Relaxed structures from a DFT study of interstitial N in a stack of orthorhombic Hf0.5Zr0.5O2 between TiN(111) electrodes with 5.6 more O per nm²

They can include metastable forms and reference structures, such as a clean host or a free molecule. Learned potentials proposed many of the starting structures, and made any amorphous part.

A periodic cell (Hf36N60O162Ti80Zr36), relaxed in r2SCAN:
374
Lattice="15.1531 0 0 0 10.5307 0 -0.4786 1.3889 25.1728" pbc="T T T"
Ti 1.715 2.477 0.038
Ti 4.677 2.537 0.036
Ti 7.694 2.489 0.033
Ti 10.641 2.504 0.009
Ti 9.119 5.003 0.028
Ti 6.163 5.161 0.015
Ti 1.716 7.736 0.042
Ti 4.675 7.801 0.037
Ti 7.704 7.752 0.027
Ti 9.12 10.272 0.034
Ti 6.165 10.421 0.018
Ti 3.228 5.066 0.079
Ti 3.236 10.329 0.078
N 12.252 3.402 1.022
N 10.729 5.969 1.045
N 13.762 6.038 0.995
N 12.26 8.714 1.013
N 1.686 0.733 1.131
N 10.716 0.712 1.056
N 13.796 0.786 1.05
N 0.179 3.389 1.079
N 6.192 3.397 1.146
N 1.682 5.997 1.133
N 0.185 8.669 1.08
N 6.198 8.657 1.144
N 7.686 0.739 1.159
N 4.695 0.767 1.166
N 9.193 3.327 1.187
N 3.19 3.361 1.19
N 4.694 6.031 1.165
N 7.688 6.006 1.155
N 3.189 8.626 1.19
N 9.202 8.587 1.178
Ti 13.79 4.268 2.225
Ti 13.794 9.543 2.229
Ti 0.117 1.638 2.277
Ti 3.186 1.641 2.332
Ti 6.194 1.631 2.338
Ti 9.218 1.61 2.32
Ti 12.288 1.66 2.253
Ti 10.731 4.241 2.285
Ti 1.677 4.268 2.316
Ti 0.107 6.891 2.261
Ti 3.18 6.905 2.33
Ti 6.198 6.897 2.337
Ti 9.232 6.88 2.307
Ti 12.289 6.915 2.256
Ti 1.671 9.526 2.311
Ti 10.74 9.504 2.264
Ti 7.702 4.239 2.351
Ti 4.696 4.253 2.355
Ti 4.697 9.518 2.354
Ti 7.705 9.503 2.351
N 1.646 2.514 3.542
N 10.753 2.502 3.533
N 13.779 2.526 3.504
N 0.131 5.153 3.513
N 12.269 5.155 3.494
N 1.645 7.777 3.54
N 10.757 7.766 3.527
N 13.779 7.792 3.499
N 0.135 10.423 3.514
N 12.269 10.423 3.491
N 4.692 2.501 3.596
N 7.716 2.486 3.593
N 3.175 5.147 3.572
N 6.199 5.126 3.59
N 9.226 5.122 3.561
N 7.72 7.75 3.588
N 4.692 7.766 3.594
N 3.177 10.411 3.573
N 6.2 10.389 3.589
N 9.225 10.385 3.559
Ti 12.277 3.409 4.745
Ti 12.277 8.671 4.737
Ti 4.696 0.743 4.833
Ti 7.702 0.722 4.838
Ti 1.642 0.769 4.79
Ti 10.745 0.752 4.771
Ti 13.779 0.758 4.758
Ti 0.13 3.41 4.765
Ti 3.166 3.39 4.815
Ti 9.236 3.387 4.807
Ti 1.638 6.037 4.787
Ti 4.694 6.009 4.832
Ti 7.703 5.988 4.835
Ti 10.746 6.019 4.775
Ti 13.777 6.024 4.754
Ti 6.213 8.623 4.85
Ti 0.134 8.67 4.758
Ti 3.17 8.659 4.818
Ti 9.237 8.652 4.803
Ti 6.212 3.358 4.852
N 12.27 1.668 5.933
N 1.643 4.295 5.947
N 10.756 4.298 5.931
N 12.272 6.931 5.938
N 1.642 9.557 5.947
N 10.761 9.561 5.924
N 13.77 9.554 5.949
N 0.14 1.646 5.969
N 9.251 1.613 5.988
N 3.168 1.663 5.978
N 7.732 4.216 6.045
N 4.668 4.254 6.002
N 13.767 4.291 5.955
N 0.141 6.909 5.97
N 3.166 6.929 5.975
N 9.252 6.879 5.986
N 4.672 9.519 6.003
N 7.732 9.481 6.046
N 6.193 1.58 6.054
N 6.193 6.845 6.054
Ti 13.778 2.545 7.048
Ti 10.781 2.576 7.032
Ti 12.22 5.176 7.028
Ti 10.781 7.845 7.032
Ti 13.781 7.816 7.042
Ti 12.222 10.446 7.018
Ti 7.729 2.426 7.117
Ti 4.666 2.538 7.109
Ti 1.677 2.565 7.052
Ti 6.194 5.05 7.126
Ti 0.144 5.148 7.061
Ti 9.266 5.141 7.095
Ti 3.132 5.187 7.056
Ti 7.734 7.688 7.117
Ti 1.679 7.827 7.053
Ti 4.663 7.798 7.109
Ti 6.192 10.317 7.125
Ti 0.145 10.417 7.058
Ti 3.131 10.45 7.056
Ti 9.276 10.4 7.091
O 1.616 0.826 8.329
O 10.761 0.84 8.263
O 3.159 3.47 8.299
O 12.3 3.462 8.324
O 1.615 6.093 8.334
O 10.755 6.125 8.278
O 3.161 8.733 8.3
O 12.314 8.744 8.296
O 4.564 0.608 8.543
O 7.554 0.61 8.526
O 13.96 0.788 8.5
O 6.34 3.223 8.524
O 9.359 3.249 8.516
O -0.019 3.414 8.505
O 4.557 5.881 8.533
O 7.556 5.867 8.512
O 13.969 6.054 8.514
O 6.357 8.502 8.536
O 9.363 8.506 8.513
O -0.028 8.682 8.516
Hf 0.48 1.774 9.785
Hf 13.456 4.414 9.774
Hf 0.471 7.033 9.793
Hf 13.458 9.671 9.765
Hf 5.868 1.548 9.903
Hf 8.043 4.185 9.878
Hf 5.854 6.809 9.9
Hf 8.022 9.453 9.861
Hf 10.619 1.944 9.991
Hf 3.303 4.575 10.031
Hf 10.581 7.189 10.021
Hf 3.314 9.839 10.03
O 12.082 5.785 10.605
O 12.094 11.079 10.61
O 1.842 3.174 10.655
O 9.247 5.739 10.718
O 1.841 8.439 10.655
O 9.308 11.063 10.74
O 4.608 3.131 10.787
O 12.02 3.258 10.847
O 4.619 8.408 10.794
O 12.013 8.527 10.806
O 1.921 0.636 10.866
O 7.225 2.58 10.934
O 6.649 5.178 10.897
O 1.908 5.898 10.873
O 7.224 7.819 10.936
O 6.709 10.478 10.955
O 14.516 3.186 11.115
O 14.565 5.816 11.142
O 14.503 8.442 11.127
O 14.578 11.071 11.114
O 9.488 3.296 11.242
O 9.437 8.633 11.187
O 4.449 0.668 11.267
O 4.431 5.941 11.264
Zr 10.853 10.019 12.046
Zr 13.053 1.919 12.132
Zr 3.08 2.12 12.102
Zr 10.856 4.697 12.085
Zr 3.08 7.389 12.105
Zr 0.9 4.561 12.18
O 10.67 6.815 12.248
Zr 13.038 7.208 12.151
Zr 0.909 9.826 12.169
Zr 8.447 1.689 12.412
Zr 5.465 4.341 12.439
Zr 8.463 7.019 12.426
Zr 5.456 9.625 12.461
O 1.66 3.081 13.446
O 11.833 3.211 13.388
O 12.396 5.651 13.373
O 7.072 5.78 13.42
O 2.127 5.862 13.441
O 6.898 8.406 13.446
O 11.906 8.547 13.396
O 12.296 10.99 13.386
O 2.114 11.12 13.44
O 6.87 3.134 13.468
O 1.657 8.352 13.453
O 7.026 11.039 13.469
O 9.601 10.556 13.645
O 4.322 2.68 13.701
O 9.644 5.229 13.747
O 4.338 7.952 13.698
O 14.203 2.458 13.858
O -0.193 5.081 13.915
O 14.21 7.712 13.852
O -0.237 10.375 13.862
O 9.229 2.604 14.047
O 4.705 5.262 14.096
O 9.218 7.893 14.107
O 4.68 10.533 14.114
Hf 10.914 1.62 14.594
Hf 10.933 6.885 14.565
Hf 0.725 1.582 14.7
Hf 13.257 4.2 14.657
Hf 3.027 4.256 14.679
Hf 8.1 4.258 14.73
Hf 0.724 6.844 14.704
Hf 5.851 6.905 14.74
Hf 3.018 9.517 14.69
Hf 13.253 9.504 14.664
Hf 8.094 9.554 14.74
Hf 5.828 1.649 14.764
O 12.188 5.615 15.848
O 11.861 2.977 15.894
O 11.856 8.244 15.872
O 12.188 10.879 15.871
O 1.761 2.96 15.965
O 6.802 3.007 16.03
O 2.093 5.599 15.983
O 7.131 5.64 15.979
O 1.764 8.22 15.973
O 6.8 8.279 16.008
O 2.076 10.864 15.977
O 7.118 10.908 16.008
O 9.798 1.095 16.311
O 9.825 6.378 16.325
O -0.307 1.053 16.415
O 4.136 3.731 16.403
O 14.249 3.711 16.417
O -0.294 6.325 16.43
O 4.126 9 16.417
O 14.257 8.968 16.398
O 4.771 1.146 16.519
O 9.161 3.755 16.452
O 4.784 6.415 16.495
O 9.147 9.041 16.465
Zr 13.213 1.966 17.193
Zr 10.824 4.63 17.166
Zr 13.206 7.233 17.17
Zr 10.817 9.897 17.179
Zr 3.123 1.991 17.297
Zr 8.22 1.974 17.285
Zr 0.716 4.599 17.277
Zr 5.754 4.618 17.297
Zr 3.133 7.246 17.295
Zr 8.227 7.245 17.264
Zr 0.714 9.857 17.282
Zr 5.747 9.879 17.31
O 12.175 5.909 18.416
O 11.846 8.533 18.428
O 12.164 11.181 18.43
O 11.842 3.274 18.47
O 7.119 5.965 18.544
O 1.774 3.318 18.579
O 6.813 3.335 18.62
O 2.071 5.943 18.584
O 1.773 8.579 18.586
O 6.817 8.599 18.617
O 2.072 11.205 18.578
O 7.117 11.23 18.563
O 14.269 2.607 18.888
O 9.758 5.268 18.851
O 14.267 7.877 18.877
O 9.761 10.543 18.863
O 4.153 2.641 19.026
O 9.221 2.636 18.97
O -0.33 5.245 18.964
O 4.697 5.257 18.996
O 4.16 7.905 19.022
O 9.22 7.903 18.962
O -0.335 10.514 18.953
O 4.7 10.52 19.017
Hf 13.163 4.317 19.718
Hf 10.887 6.974 19.712
Hf 13.153 9.576 19.702
Hf 0.699 1.723 19.782
Hf 5.797 1.717 19.811
Hf 10.892 1.724 19.752
Hf 8.218 4.362 19.826
Hf 0.689 6.99 19.782
Hf 5.803 6.979 19.803
Hf 8.222 9.63 19.833
Hf 3.085 4.345 19.87
Hf 3.088 9.604 19.871
O 12.201 5.702 20.938
O 12.202 10.963 20.936
O 11.81 8.312 20.994
O 11.804 3.072 21.095
O 7.076 5.625 21.103
O 7.076 10.887 21.113
O 1.688 3.017 21.172
O 6.756 3.002 21.23
O 2.037 5.648 21.189
O 1.672 8.283 21.185
O 6.759 8.266 21.227
O 2.061 10.906 21.187
O 14.193 3.676 21.336
O 9.674 6.268 21.255
O 14.167 8.963 21.346
O 9.667 11.54 21.257
O 4.695 6.299 21.431
O -0.376 6.365 21.401
O -0.33 11.611 21.402
O 4.703 11.573 21.446
O 9.203 3.661 21.481
O 9.215 8.92 21.483
O 4.109 3.653 21.559
O 4.108 8.911 21.562
Zr 8.214 1.926 22.247
Zr 8.216 7.195 22.243
Zr 3.099 1.932 22.274
Zr 10.839 4.754 22.264
Zr 3.098 7.189 22.276
Zr 0.431 9.96 22.349
Zr 10.868 10.008 22.272
Zr 13.274 2.018 22.416
Zr 0.41 4.712 22.353
Zr 5.676 4.687 22.418
Zr 13.219 7.309 22.392
Zr 5.673 9.953 22.422
O 11.621 11.778 23.248
O 11.622 6.465 23.258
O 13.953 5.516 23.635
O 13.988 10.799 23.642
O 11.925 8.918 23.67
O -0.215 3.036 23.821
O 9.62 5.29 23.846
O 7.035 5.741 23.814
O -0.282 8.282 23.818
O 7.039 11.003 23.816
O 5.693 3.167 23.939
O 4.225 5.662 23.898
O 5.699 8.429 23.941
O 9.636 10.567 23.852
O 4.232 10.919 23.903
O 8.621 2.816 24.026
O 2.75 2.937 24.02
O 1.394 5.654 23.956
O 8.638 8.08 24.018
O 2.739 8.204 24.016
O 1.406 10.91 23.957
Ti 13.363 3.933 25.04
Ti -0.264 6.542 25.111
Ti 13.366 9.243 25.061
Ti -0.271 11.833 25.111
Ti 11.778 11.903 25.124
Ti 11.752 6.52 25.166
Ti 10.206 9.164 25.167
